Relaxed surfaces of WN (P-6m2)

Miller indices refer to the conventional cell with roughly a = 2.9 Å, c = 2.9 Å. A slab's termination, or an adsorbate's site, needn't be the most stable one. Unless it was free, the lattice is the bulk crystal's, which may come from another functional.

A (0001) slab with H2O added as an adsorbate (H2N24OW24), relaxed in r2SCAN with the first 28 atoms held:
51
Lattice="5.704 4.9398 0 -5.704 4.9398 0 0 0 23.4132" pbc="T T F"
N -4.278 4.06 6.442
N -1.426 4.06 6.442
N 1.426 4.06 6.442
N 4.278 4.06 6.442
W -1.426 2.499 7.62
W 1.426 2.499 7.62
W -2.852 4.925 7.561
W 0 4.925 7.561
W 2.852 4.925 7.561
W -1.426 7.439 7.62
W 1.426 7.439 7.62
W 0 9.865 7.561
N 0 1.644 9.065
N -4.278 4.136 9.053
N -1.426 4.136 9.053
N 1.426 4.136 9.053
N 4.278 4.136 9.053
N -2.852 6.584 9.065
N 0 6.584 9.065
N 2.852 6.584 9.065
W 0 0.023 10.46
W -1.426 2.493 10.453
W 1.426 2.493 10.453
W -2.852 4.963 10.46
W 0 4.963 10.46
W 2.852 4.963 10.46
W -1.426 7.432 10.453
W 1.426 7.432 10.453
N -1.422 4.114 11.846
N 1.423 4.115 11.845
N -2.861 6.614 11.844
N 2.862 6.614 11.843
N -0.001 1.644 11.865
N -4.297 4.125 11.874
N 4.293 4.123 11.869
N 0 6.598 11.855
W -1.422 2.468 13.344
W 1.427 2.469 13.339
W -2.856 4.973 13.277
W 0.001 4.972 13.291
W 2.857 4.975 13.276
W -1.434 7.388 13.32
W 1.437 7.388 13.316
W 5.7 4.94 13.418
N 0.008 1.72 14.495
N -2.852 6.53 14.46
N 2.853 6.532 14.459
N 0.002 6.556 14.476
O -0.084 9.26 15.586
H 0.146 8.326 15.737
H -5.172 4.887 16.071

A (0001) slab with H2O added as an adsorbate (H2N24OW24), relaxed in r2SCAN with the first 28 atoms held:
51
Lattice="5.704 4.9398 0 -5.704 4.9398 0 0 0 23.4132" pbc="T T F"
N -4.278 4.06 6.442
N -1.426 4.06 6.442
N 1.426 4.06 6.442
N 4.278 4.06 6.442
W -1.426 2.499 7.62
W 1.426 2.499 7.62
W -2.852 4.925 7.561
W 0 4.925 7.561
W 2.852 4.925 7.561
W -1.426 7.439 7.62
W 1.426 7.439 7.62
W 0 9.865 7.561
N 0 1.644 9.065
N -4.278 4.136 9.053
N -1.426 4.136 9.053
N 1.426 4.136 9.053
N 4.278 4.136 9.053
N -2.852 6.584 9.065
N 0 6.584 9.065
N 2.852 6.584 9.065
W 0 0.023 10.46
W -1.426 2.493 10.453
W 1.426 2.493 10.453
W -2.852 4.963 10.46
W 0 4.963 10.46
W 2.852 4.963 10.46
W -1.426 7.432 10.453
W 1.426 7.432 10.453
N -4.278 4.118 11.842
N -1.426 4.108 11.839
N 1.426 4.123 11.832
N 4.278 4.108 11.839
N 0.022 1.678 11.869
N -2.874 6.617 11.869
N 0.005 6.609 11.852
N 2.847 6.609 11.852
W -0.006 0.012 13.284
W -1.434 2.446 13.341
W -2.846 4.952 13.284
W 0.005 4.968 13.273
W 2.847 4.968 13.273
W -1.418 7.386 13.341
W 1.426 7.391 13.338
W 1.426 2.478 13.502
N -0.046 1.511 14.504
N -2.806 6.451 14.504
N 0.005 6.523 14.462
N 2.847 6.523 14.462
O 1.426 3.317 15.7
H 0.655 2.825 16.032
H 2.197 2.825 16.032

A (0001) slab with NH3 added as an adsorbate (H3N25W24), relaxed in r2SCAN with the first 28 atoms held:
52
Lattice="5.704 4.9398 0 -5.704 4.9398 0 0 0 23.4132" pbc="T T F"
N -4.278 4.06 6.442
N -1.426 4.06 6.442
N 1.426 4.06 6.442
N 4.278 4.06 6.442
W -1.426 2.499 7.62
W 1.426 2.499 7.62
W -2.852 4.925 7.561
W 0 4.925 7.561
W 2.852 4.925 7.561
W -1.426 7.439 7.62
W 1.426 7.439 7.62
W 0 9.865 7.561
N 0 1.644 9.065
N -4.278 4.136 9.053
N -1.426 4.136 9.053
N 1.426 4.136 9.053
N 4.278 4.136 9.053
N -2.852 6.584 9.065
N 0 6.584 9.065
N 2.852 6.584 9.065
W 0 0.023 10.46
W -1.426 2.493 10.453
W 1.426 2.493 10.453
W -2.852 4.963 10.46
W 0 4.963 10.46
W 2.852 4.963 10.46
W -1.426 7.432 10.453
W 1.426 7.432 10.453
N -1.423 4.113 11.844
N 1.423 4.112 11.843
N -2.861 6.615 11.841
N 2.861 6.615 11.84
N 0 1.651 11.851
N -4.301 4.124 11.879
N 4.3 4.124 11.877
N 0 6.594 11.855
W -1.426 2.47 13.339
W 1.426 2.469 13.339
W -2.858 4.971 13.274
W 0 4.966 13.286
W 2.859 4.971 13.272
W -1.433 7.381 13.319
W 1.432 7.381 13.319
W 0 9.866 13.449
N 0 1.758 14.494
N -2.853 6.529 14.462
N 0 6.537 14.473
N 2.853 6.528 14.461
N 0.008 9.308 15.616
H 0.013 8.306 15.804
H -4.878 4.796 16.038
H 4.891 4.787 16.046

A (0001) slab with NH3 added as an adsorbate (H3N25W24), relaxed in r2SCAN with the first 28 atoms held:
52
Lattice="5.704 4.9398 0 -5.704 4.9398 0 0 0 23.4132" pbc="T T F"
N -4.278 4.06 6.442
N -1.426 4.06 6.442
N 1.426 4.06 6.442
N 4.278 4.06 6.442
W -1.426 2.499 7.62
W 1.426 2.499 7.62
W -2.852 4.925 7.561
W 0 4.925 7.561
W 2.852 4.925 7.561
W -1.426 7.439 7.62
W 1.426 7.439 7.62
W 0 9.865 7.561
N 0 1.644 9.065
N -4.278 4.136 9.053
N -1.426 4.136 9.053
N 1.426 4.136 9.053
N 4.278 4.136 9.053
N -2.852 6.584 9.065
N 0 6.584 9.065
N 2.852 6.584 9.065
W 0 0.023 10.46
W -1.426 2.493 10.453
W 1.426 2.493 10.453
W -2.852 4.963 10.46
W 0 4.963 10.46
W 2.852 4.963 10.46
W -1.426 7.432 10.453
W 1.426 7.432 10.453
N 1.426 4.166 11.738
N -0.019 1.643 11.779
N -2.833 6.583 11.779
N 0.02 6.632 11.796
N 2.832 6.632 11.796
N -4.278 4.112 11.863
N -1.402 4.112 11.869
N 4.254 4.112 11.869
W 0.032 0.074 13.273
W 0.011 4.898 13.307
W 2.841 4.898 13.307
W -2.884 5.014 13.273
W 1.426 7.387 13.329
W -1.323 2.486 13.393
W -1.529 7.426 13.393
N -0.041 6.594 14.438
N 2.893 6.594 14.438
N 0.102 1.523 14.559
N -2.954 6.463 14.559
W 1.426 2.967 14.659
H 0.614 4.796 16.4
H 2.238 4.796 16.4
N 1.426 4.181 16.463
H 1.426 3.701 17.359
